Relaxed structures from a DFT study of these cases:
- cleavage on the (100) plane of SrTiO3 (Pm-3m); cubic perovskite structure, cut between atomic planes 1.95 Å apart, with Sr and O outermost on one side and Ti and O on the other
- the (100) surface of SrTiO3 (Pm-3m); cubic perovskite structure, cut between atomic planes 1.95 Å apart, with Sr and O outermost on one side and Ti and O on the other

They can include metastable forms, forms that only their symmetry keeps from distorting, and reference structures, such as a clean host or a free molecule. Many lattices were held, and may come from another functional. Learned potentials proposed many of the starting structures, and made any amorphous part.

The crystal (SrTiO3), relaxed in r2SCAN with the lattice free:
{"group": "Pm-3m", "cell": {"a": 3.906}, "sites": [["O", "3c", 0, 0.5, 0.5], ["Sr", "1a", 0, 0, 0], ["Ti", "1b", 0.5, 0.5, 0.5]]}

A slab (12 O, 4 Sr and 4 Ti atoms), relaxed in r2SCAN with the first 5 atoms held:
20
Lattice="3.9064 0 0 0 3.9064 0 0 0 26.2" pbc="T T F"
Sr 0 0 12.11
O 1.953 1.953 12.11
O 1.953 0 14.063
O 0 1.953 14.063
Ti 1.953 1.953 14.063
O 1.953 0 6.274
O 0 1.953 6.274
Ti 1.953 1.953 6.373
Sr 0 0 8.082
O 1.953 1.953 8.201
O 1.953 0 10.166
O 0 1.953 10.166
Ti 1.953 1.953 10.192
Sr 0 0 15.967
O 1.953 1.953 16
O 1.953 0 17.973
O 0 1.953 17.973
Ti 1.953 1.953 18.024
Sr 0 0 19.722
O 1.953 1.953 19.918

A slab (12 O, 4 Sr and 4 Ti atoms), relaxed in r2SCAN with the first 5 atoms held:
20
Lattice="3.9064 0 0 0 3.9064 0 0 0 26.2" pbc="T T F"
Sr 0.001 0.001 12.11
O 1.954 1.954 12.11
O 1.954 0.001 14.063
O 0.001 1.954 14.063
Ti 1.954 1.954 14.063
O 0.053 1.907 6.261
O 2.001 3.854 6.261
Ti 1.893 2.013 6.363
Sr 3.877 0.032 8.089
O 1.974 1.932 8.199
O 0.024 1.917 10.161
Ti 1.91 2.006 10.186
O 1.983 3.879 10.161
O 1.955 1.954 16.001
Sr 0.003 3.905 15.967
O 1.955 0.002 17.973
Ti 1.96 1.949 18.024
O 0.002 1.956 17.973
Sr 0.007 3.905 19.723
O 1.954 1.954 19.918

The crystal (SrTiO3), relaxed in PBEsol with the lattice free:
{"group": "Pm-3m", "cell": {"a": 3.892}, "sites": [["O", "3c", 0, 0.5, 0.5], ["Sr", "1a", 0, 0, 0], ["Ti", "1b", 0.5, 0.5, 0.5]]}

A slab (24 O, 8 Sr and 8 Ti atoms), relaxed in r2SCAN with the first 10 atoms held:
40
Lattice="3.9064 -3.9064 0 3.9064 3.9064 0 0 0 26.2" pbc="T T F"
O 1.954 -1.952 12.11
Sr 0.001 0.001 12.11
Sr 3.907 0.001 12.11
O 1.954 1.954 12.11
Ti 1.954 -1.952 14.063
O 3.907 -1.952 14.063
O 1.954 0.001 14.063
O 5.861 0.001 14.063
Ti 1.954 1.954 14.063
O 3.907 1.954 14.063
O 3.961 -2.001 6.259
O 2.003 -0.053 6.259
O 5.909 -0.053 6.259
O 3.961 1.906 6.259
Ti 1.898 -1.895 6.361
Ti 5.804 -1.895 6.361
Sr 3.881 -3.879 8.087
Sr 3.881 0.028 8.087
O 1.976 -1.974 8.197
O 1.976 1.932 8.197
O 3.933 -1.984 10.16
Ti 1.91 -1.907 10.185
Ti 5.816 -1.907 10.185
O 1.986 -0.024 10.16
O 5.893 -0.024 10.16
O 3.933 1.922 10.16
Sr 3.906 -3.904 15.968
O 1.955 -1.953 16.002
Sr 3.906 0.002 15.968
O 1.955 1.953 16.002
O 3.908 -1.954 17.975
Ti 1.95 -1.948 18.025
Ti 5.857 -1.948 18.025
O 1.956 0 17.975
O 5.862 0 17.975
O 3.908 1.953 17.975
Sr 3.904 -3.902 19.725
Sr 3.904 0.004 19.725
O 1.956 -1.953 19.92
O 1.956 1.953 19.92

A slab (24 O, 8 Sr and 8 Ti atoms), relaxed in r2SCAN with the first 10 atoms held:
40
Lattice="3.9064 -3.9064 0 3.9064 3.9064 0 0 0 26.2" pbc="T T F"
O 1.954 -1.953 12.11
Sr 0 0 12.11
Sr 3.907 0 12.11
O 1.954 1.954 12.11
Ti 1.954 -1.953 14.063
O 3.907 -1.953 14.063
O 1.954 0 14.063
O 5.86 0 14.063
Ti 1.954 1.954 14.063
O 3.907 1.954 14.063
O 3.963 -1.995 6.253
O 1.996 -0.056 6.253
O 5.918 -0.057 6.256
O 3.964 1.896 6.256
Ti 1.899 -1.897 6.359
Ti 5.804 -1.898 6.359
Sr 3.883 0.028 8.08
Sr 7.785 0.024 8.08
O 1.98 -1.975 8.195
O 1.975 1.927 8.195
O 3.935 -2.11 10.16
Ti 1.91 -1.901 10.185
Ti 5.808 -1.91 10.185
O 2.11 -0.028 10.16
O 5.768 -0.028 10.157
O 3.935 2.046 10.157
Sr 3.904 -3.904 15.967
O 1.954 -1.954 16.002
Sr 3.905 0.003 15.967
O 1.955 1.953 16.002
O 3.908 -1.964 17.974
Ti 1.947 -1.946 18.026
Ti 5.853 -1.946 18.026
O 1.965 -0.001 17.974
O 5.853 -0.001 17.974
O 3.908 1.96 17.974
Sr 3.902 -3.901 19.725
Sr 3.902 0.005 19.725
O 1.956 -1.955 19.92
O 1.956 1.952 19.92
